Relaxed point defects in PbSi2O5 (P21/c)

Each is one defect in a periodic cell, named by the atoms that it adds and removes. Nearby atoms may have rearranged, and its site needn't be the most stable one. Unless it was free, the lattice is the bulk crystal's, which may come from another functional.

N in place of one O atom (NO79Pb16Si32, charge -1), loosely relaxed in r2SCAN:
128
Lattice="7.4864 -9.5614 0.4986 7.4864 9.5614 0.4986 2.4763 0 13.941" pbc="T T T"
Pb 1.787 -0.852 0.222
Pb 5.908 5.827 0.544
Pb 5.877 -3.777 0.557
Pb 5.827 0.937 0.589
Pb 13.332 0.974 1.009
O 4.758 -5.44 1.541
O 4.795 4.147 1.526
O 4.934 -0.805 1.617
O 7.823 0.518 1.736
O 7.658 -8.987 1.763
O 7.795 -4.301 1.765
O 7.796 5.258 1.766
O 12.251 -0.709 2.059
N 2.539 0.314 2.229
Si 3.999 -0.211 2.806
O 10.036 -4.391 3.012
O 10.036 0.393 3.007
O 10.025 5.193 3.03
Si 8.509 -8.727 3.128
Si 8.483 -3.974 3.18
Si 8.486 0.817 3.167
Si 8.467 5.598 3.186
Si 11.529 -4.948 3.351
Si 11.517 -0.179 3.369
Si 11.509 4.619 3.366
O 8.354 -7.145 3.547
O 4.894 -3.706 3.49
O 8.364 -2.393 3.54
O 4.901 1.041 3.453
O 8.364 2.39 3.551
O 8.317 7.168 3.55
O 12.373 -3.696 3.994
O 3.843 -1.309 4.031
O 12.361 1.075 3.998
O 3.86 3.457 3.98
O 7.836 -0.005 4.42
O 7.824 4.773 4.442
O 7.836 -4.769 4.452
O 11.312 -1.308 4.527
O 11.317 3.471 4.504
Si 4.693 -2.56 4.629
Si 4.688 2.176 4.585
Si 7.717 -6.354 4.806
Si 7.726 -1.579 4.801
Si 7.71 3.196 4.809
Si 7.713 8.031 4.796
O 15.305 0.034 4.913
O 6.161 -6.767 5.01
O 6.184 -2.021 5.012
O 6.166 2.75 4.99
Si 12.177 -2.558 5.138
Si 12.171 2.22 5.13
O 13.651 -1.981 5.515
O 3.946 -3.08 5.947
O 3.923 1.684 5.902
O 8.404 -6.667 6.229
O 8.424 -1.89 6.216
O 8.403 2.882 6.226
O 8.411 7.706 6.214
O 11.412 1.719 6.444
O 11.425 -3.074 6.451
Pb 2.863 -1.375 6.903
Pb 10.353 -6.195 7.405
Pb 10.333 -1.398 7.433
Pb 10.325 3.396 7.43
Pb 7.103 -3.39 7.49
Pb 7.107 1.389 7.509
Pb 7.133 6.198 7.489
Pb 14.606 1.396 7.997
O 6.034 -1.721 8.502
O 6.018 3.075 8.485
O 9.051 -7.681 8.707
O 9.029 -2.896 8.711
O 9.026 1.9 8.719
O 9.044 6.695 8.712
O 13.515 -1.714 9.002
O 13.514 3.079 8.99
O 3.799 1.987 9.445
Si 5.275 -2.21 9.822
Si 5.28 2.559 9.806
O 11.274 -2.792 9.919
O 11.271 2.014 9.927
O 11.283 6.782 9.946
O 2.121 -0.005 10.013
Si 9.733 -7.998 10.129
Si 9.724 -3.211 10.125
Si 9.722 1.587 10.133
Si 9.729 6.373 10.132
Si 12.75 -2.225 10.307
Si 12.757 2.569 10.3
O 6.152 1.309 10.406
O 9.614 -4.781 10.513
O 6.12 -3.464 10.457
O 9.609 0.013 10.512
O 9.599 4.793 10.496
O 13.594 -3.47 10.949
O 5.083 -1.053 10.938
O 13.598 1.303 10.909
O 5.084 3.691 10.954
O 9.093 -7.172 11.38
O 9.098 -2.384 11.384
O 12.524 -1.078 11.437
O 9.097 2.408 11.395
O 12.564 3.7 11.45
O 9.095 7.176 11.398
Si 5.931 -4.616 11.589
Si 5.935 0.187 11.574
Si 5.924 4.945 11.592
Si 8.971 -5.602 11.771
Si 8.968 -0.811 11.769
Si 8.968 3.984 11.767
Si 8.963 8.752 11.788
O 7.417 -5.183 11.93
O 7.414 -0.4 11.936
O 7.414 4.395 11.944
Si 13.403 0.162 12.054
O 14.874 -0.43 12.384
O 5.222 0.755 12.877
O 9.65 -5.292 13.192
O 9.651 -0.503 13.188
O 9.66 4.312 13.18
O 9.606 9.09 13.207
O 12.654 -4.128 13.406
O 12.658 0.678 13.369
O 12.68 5.425 13.416
Pb 11.569 -5.813 14.415
Pb 11.573 -0.981 14.394
Pb 11.563 3.778 14.403

N in place of one O atom (NO79Pb16Si32, charge +1), loosely relaxed in r2SCAN:
128
Lattice="7.4864 -9.5614 0.4986 7.4864 9.5614 0.4986 2.4763 0 13.941" pbc="T T T"
Pb 5.851 0.891 0.541
Pb 5.939 -3.833 0.594
Pb 5.82 5.843 0.553
Pb 13.364 0.999 1.032
N 3.881 4.508 1.159
O 4.698 -0.77 1.488
O 4.898 -5.482 1.603
O 7.824 -8.97 1.704
O 8.025 -4.326 1.805
O 7.757 0.439 1.772
O 7.73 5.23 1.761
O 12.272 -0.735 1.989
O 2.568 0.498 2.449
Si 3.991 -0.209 2.811
O 10.026 5.007 2.905
O 9.983 0.238 2.96
Si 8.488 -8.698 3.144
Si 8.455 0.746 3.189
Si 8.503 5.526 3.151
Si 11.493 -0.267 3.306
Si 11.222 -4.919 3.376
Si 8.281 -3.981 3.372
O 4.965 0.956 3.43
Si 11.536 4.572 3.368
O 4.795 -3.66 3.472
O 7.972 -2.41 3.522
O 8.484 7.105 3.524
O 8.315 -7.145 3.588
O 8.409 2.329 3.558
O 9.801 -4.281 3.781
O 12.373 -3.825 3.805
O 3.91 3.32 3.76
O 12.284 1.01 3.946
O 3.691 -1.316 3.957
O 7.368 -4.849 4.395
O 11.333 -1.439 4.422
O 7.862 4.73 4.42
O 7.798 -0.014 4.477
Si 4.722 2.133 4.531
O 11.39 3.448 4.529
Si 4.544 -2.543 4.63
Si 7.768 7.948 4.729
Si 7.583 -6.404 4.847
O 15.345 -0.044 4.836
Si 7.735 3.155 4.802
Si 7.532 -1.57 4.85
O 6.182 2.723 4.937
Si 12.23 -2.682 4.998
O 5.966 -1.889 5.098
Si 12.104 2.102 5.138
O 13.713 -2.11 5.303
O 13.61 2.507 5.614
O 3.89 1.681 5.814
O 3.76 -3.077 5.911
O 8.365 -6.569 6.24
O 8.316 -2.016 6.178
O 8.408 2.87 6.233
O 8.388 7.703 6.191
O 11.514 -3.217 6.32
O 11.264 1.616 6.403
Pb 2.806 -1.322 6.906
Pb 10.329 -1.563 7.293
Pb 10.367 -6.185 7.364
Pb 10.348 3.402 7.404
Pb 7.229 1.325 7.543
Pb 7.175 6.196 7.495
Pb 7.052 -3.46 7.567
Pb 14.601 1.44 8.082
O 6.068 3.015 8.423
O 6.094 -1.745 8.622
O 9.061 -3.061 8.672
O 9.094 6.75 8.736
O 9.049 -7.578 8.756
O 9.097 1.969 8.777
O 13.525 -1.621 8.858
O 13.509 3.143 9.06
O 3.838 1.963 9.418
Si 5.319 2.536 9.744
O 11.284 -2.663 9.839
Si 5.33 -2.223 9.937
O 2.102 0.039 10.012
Si 9.763 -7.949 10.145
Si 9.775 -3.197 10.107
O 11.294 2.148 10.139
O 11.34 6.758 10.068
Si 12.785 -2.133 10.172
Si 9.752 1.672 10.214
Si 9.767 6.403 10.153
O 6.181 1.314 10.409
Si 12.823 2.627 10.406
O 9.592 4.824 10.502
O 9.819 -4.732 10.645
O 6.208 -3.435 10.615
O 9.657 0.093 10.573
O 13.646 -3.444 10.694
O 13.667 1.317 10.924
O 5.139 3.713 10.854
O 5.106 -1.049 11.048
O 9.091 -2.337 11.31
O 9.205 -7.13 11.448
O 12.641 -1.075 11.392
O 9.025 2.47 11.45
Si 5.937 5.028 11.366
O 9.092 7.206 11.411
Si 5.971 0.231 11.601
O 12.798 3.701 11.631
Si 6.123 -4.585 11.755
Si 8.992 -0.788 11.767
Si 8.924 4.056 11.769
Si 8.977 8.783 11.782
Si 9.194 -5.572 11.886
O 7.378 4.535 11.931
O 7.448 -0.339 11.987
O 7.661 -5.055 12.135
Si 13.438 0.181 12.066
O 14.912 -0.361 12.501
O 5.23 0.803 12.902
O 12.564 -3.885 13.071
O 9.654 -0.559 13.218
O 9.596 4.41 13.193
O 9.673 9.091 13.197
O 9.921 -5.348 13.337
O 12.627 0.684 13.348
O 12.849 5.42 13.587
Pb 4.136 -0.891 13.886
Pb 11.595 -0.976 14.41
Pb 11.56 3.777 14.378
Pb 11.968 -5.329 14.499

N in place of one O atom (NO79Pb16Si32, atomic moments summing to 0.6 μB), loosely relaxed in r2SCAN:
128
Lattice="7.4864 -9.5614 0.4986 7.4864 9.5614 0.4986 2.4763 0 13.941" pbc="T T T"
Pb 5.889 -3.801 0.535
Pb 5.86 1.011 0.527
Pb 5.888 5.788 0.502
Pb 13.351 0.99 1.03
N 4.667 4.044 1.406
O 4.779 -5.47 1.517
O 4.774 -0.674 1.517
O 7.807 -9.066 1.735
O 7.806 -4.33 1.746
O 7.788 0.503 1.748
O 7.79 5.225 1.752
O 12.269 -0.698 2.022
O 2.553 0.398 2.493
Si 4.029 -0.187 2.842
O 10.025 0.351 2.978
O 10.039 5.164 2.992
O 10.019 -4.363 3.051
Si 8.484 -8.753 3.159
Si 8.449 -3.983 3.174
Si 8.48 0.799 3.167
Si 8.482 5.571 3.161
Si 11.512 -0.209 3.339
Si 11.524 4.592 3.338
Si 11.482 -4.969 3.387
O 8.356 -7.18 3.54
O 4.903 -3.723 3.464
O 8.3 -2.407 3.526
O 4.897 1.047 3.485
O 8.35 7.15 3.523
O 8.383 2.372 3.557
O 12.395 -3.756 4.001
O 3.825 -1.341 3.969
O 12.359 1.043 3.971
O 3.845 3.435 4.019
O 7.804 -4.8 4.431
O 7.831 -0.015 4.425
O 7.844 4.763 4.427
O 11.315 -1.361 4.47
O 11.335 3.449 4.479
Si 4.678 -2.586 4.607
Si 4.702 2.179 4.635
Si 7.709 -6.378 4.805
Si 7.697 -1.588 4.802
Si 7.734 3.19 4.81
Si 7.72 7.97 4.785
O 15.325 -0.017 4.907
O 6.145 -2 5.004
O 6.183 2.757 4.981
Si 12.179 -2.592 5.12
Si 12.166 2.187 5.11
O 13.655 -2.008 5.473
O 13.653 2.734 5.492
O 3.907 -3.097 5.908
O 3.953 1.681 5.953
O 8.411 -6.688 6.217
O 8.407 -1.916 6.206
O 8.414 2.888 6.232
O 8.408 7.656 6.204
O 11.427 -3.079 6.442
O 11.399 1.691 6.42
Pb 2.849 -1.399 6.904
Pb 10.341 -6.183 7.418
Pb 10.33 -1.389 7.409
Pb 10.349 3.395 7.417
Pb 7.119 -3.393 7.526
Pb 7.121 1.393 7.524
Pb 7.107 6.176 7.51
Pb 14.599 1.388 8.018
O 6.036 -1.696 8.498
O 6.037 3.087 8.505
O 9.049 -7.669 8.707
O 9.044 -2.872 8.721
O 9.056 1.903 8.708
O 9.043 6.674 8.7
O 13.537 -1.694 9.022
O 13.52 3.077 9.004
O 3.794 2.034 9.454
Si 5.277 -2.202 9.808
Si 5.285 2.579 9.818
O 11.29 -2.756 9.944
O 11.284 6.793 9.931
O 2.14 0.016 10.011
O 11.285 2.017 9.969
Si 9.734 -7.972 10.129
Si 9.742 -3.188 10.135
Si 9.733 1.588 10.13
Si 9.734 6.366 10.118
Si 12.771 -2.2 10.328
Si 12.771 2.577 10.323
O 6.131 -3.455 10.43
O 6.13 1.31 10.419
O 9.631 -4.763 10.511
O 9.61 0.012 10.499
O 9.623 4.792 10.497
O 13.622 1.32 10.939
O 13.61 -3.458 10.957
O 5.073 -1.072 10.959
O 5.109 3.703 10.98
O 9.078 -7.154 11.378
O 9.108 -2.376 11.401
O 9.076 2.404 11.38
O 9.094 7.187 11.373
O 12.571 -1.067 11.477
O 12.586 3.713 11.471
Si 5.946 -4.586 11.584
Si 5.935 0.18 11.573
Si 5.95 4.963 11.604
Si 8.979 -5.582 11.764
Si 8.972 -0.799 11.763
Si 8.987 3.979 11.762
Si 8.979 8.758 11.763
O 7.433 -5.137 11.947
O 7.415 -0.391 11.934
O 7.444 4.428 11.96
Si 13.429 0.188 12.09
O 14.915 -0.374 12.447
O 5.183 0.692 12.885
O 9.667 -5.285 13.185
O 9.656 -0.466 13.177
O 9.693 4.286 13.17
O 9.664 9.072 13.181
O 12.687 -4.115 13.429
O 12.681 0.695 13.407
O 12.679 5.478 13.398
Pb 4.101 -1.001 13.885
Pb 11.595 -5.819 14.389
Pb 11.573 -0.978 14.39
Pb 11.606 3.774 14.383
